Relaxed surfaces of VNb3S4O22 (P1)

Miller indices refer to the conventional cell with roughly a = 8.8 Å, b = 5.1 Å, c = 9.0 Å, alpha = 90.0°, beta = 109.1°, gamma = 90.0°. A slab's termination, or an adsorbate's site, needn't be the most stable one. Unless it was free, the lattice is the bulk crystal's, which may come from another functional.

A (001) slab (6 Nb, 44 O, 8 S and 2 V atoms), relaxed in r2SCAN+rVV10 with the first 24 atoms held:
60
Lattice="5.0717 0 0 -0.0255 8.8019 0 0 0 31.8281" pbc="T T F"
Nb 5.033 2.843 12.721
Nb 2.386 7.393 12.654
O 1.545 3.436 13.851
O 3.861 4.058 13.925
O 2.159 5.743 13.852
O 4.077 7.767 13.915
O 1.3 8.483 13.94
O 4.644 1.31 13.951
S 2.513 4.421 14.46
S 4.996 8.757 14.516
O 2.51 1.563 15.947
O 2.46 4.432 15.871
O 5.009 5.797 15.9
O 5.013 8.765 15.928
S 5 5.751 17.315
S 2.51 1.583 17.365
O 2.174 0.185 17.895
O 3.911 1.852 17.896
O 4.652 4.459 17.906
O 1.263 6.195 17.878
O 4.021 6.786 17.868
O 1.581 2.53 17.988
Nb 2.477 7.353 18.99
V 4.915 2.821 19.193
O 5.021 8.666 7.403
O 2.558 4.549 7.455
S 5.02 8.667 8.813
S 2.539 4.53 8.866
O 1.324 0.287 9.373
O 4.094 0.945 9.354
O 2.167 3.127 9.38
O 3.948 4.745 9.429
O 4.631 7.402 9.45
O 1.634 5.49 9.512
Nb 2.53 1.485 10.47
V 4.939 5.75 10.695
O 3.022 0.018 11.634
O 0.992 1.76 11.628
O 3.519 2.634 11.642
O 0.419 4.431 11.593
O 3.602 6.163 11.596
O 0.976 6.966 11.618
O 0.381 1.496 20.088
O 3.577 3.24 20.091
O 0.954 4.032 20.115
O 0.93 7.624 20.137
O 2.973 5.888 20.158
O 3.454 8.512 20.169
Nb 2.357 4.46 21.165
Nb 4.976 8.711 21.225
O 1.555 0.463 22.342
O 3.857 1.166 22.442
O 2.093 2.795 22.354
O 4.077 4.798 22.419
O 1.28 5.588 22.438
O 4.543 7.167 22.448
S 2.485 1.481 22.967
S 4.966 5.823 23.022
O 2.413 1.481 24.375
O 4.983 5.836 24.43

A (001) slab (9 Nb, 66 O, 12 S and 3 V atoms), relaxed in r2SCAN+rVV10 with the first 34 atoms held:
90
Lattice="5.0717 0 0 -0.0255 8.8019 0 0 0 40.3378" pbc="T T F"
O 2.51 1.563 15.947
O 2.46 4.432 15.871
O 5.009 5.797 15.9
O 5.013 8.765 15.928
S 5 5.751 17.315
S 2.51 1.583 17.365
O 2.174 0.185 17.895
O 3.911 1.852 17.896
O 4.652 4.459 17.906
O 1.263 6.195 17.878
O 4.021 6.786 17.868
O 1.581 2.53 17.988
Nb 2.477 7.353 18.99
V 4.915 2.821 19.193
O 0.379 1.495 20.084
O 3.575 3.24 20.087
O 0.951 4.029 20.112
O 0.935 7.626 20.137
O 2.97 5.885 20.153
O 3.461 8.505 20.161
Nb 2.356 4.458 21.164
Nb 4.977 8.71 21.23
O 1.516 0.501 22.361
O 3.832 1.123 22.434
O 2.129 2.808 22.362
O 4.047 4.832 22.425
O 1.27 5.548 22.45
O 4.588 7.176 22.461
S 2.483 1.486 22.969
S 4.967 5.822 23.026
O 2.43 1.496 24.381
O 4.979 2.861 24.409
O 4.983 5.83 24.438
O 2.455 7.43 24.457
O 5.016 8.658 7.395
O 2.56 4.553 7.452
S 5.017 8.664 8.805
S 2.539 4.533 8.863
O 4.092 0.943 9.344
O 1.322 0.286 9.362
O 2.165 3.129 9.374
O 3.948 4.747 9.427
O 4.63 7.401 9.447
O 1.633 5.493 9.508
Nb 2.527 1.484 10.46
V 4.938 5.752 10.694
O 3.02 0.017 11.627
O 0.988 1.758 11.616
O 3.517 2.635 11.631
O 0.421 4.432 11.589
O 3.602 6.164 11.597
O 0.975 6.969 11.618
Nb 5.031 2.843 12.708
Nb 2.386 7.396 12.653
O 1.539 3.431 13.857
O 3.854 4.054 13.919
O 2.151 5.742 13.856
O 4.084 7.77 13.913
O 1.307 8.491 13.947
O 4.645 1.313 13.951
S 2.507 4.419 14.457
S 5.001 8.761 14.514
S 4.972 2.815 25.822
S 2.454 7.451 25.873
O 4.625 1.523 26.417
O 1.235 3.26 26.388
O 3.993 3.85 26.38
O 2.121 6.051 26.406
O 3.855 7.72 26.407
O 1.525 8.395 26.498
Nb 2.447 4.416 27.492
V 4.858 8.688 27.698
O 3.547 0.306 28.597
O 0.924 1.096 28.621
O 0.902 4.689 28.642
O 0.324 7.364 28.593
O 2.942 2.953 28.664
O 3.426 5.574 28.674
Nb 2.326 1.525 29.672
Nb 4.947 5.775 29.73
O 1.499 6.331 30.846
O 4.046 1.864 30.926
O 1.25 2.653 30.944
O 3.802 7.033 30.946
O 2.039 8.663 30.861
O 4.514 4.233 30.954
S 4.935 2.888 31.528
S 2.431 7.347 31.472
O 4.953 2.902 32.936
O 2.36 7.345 32.88
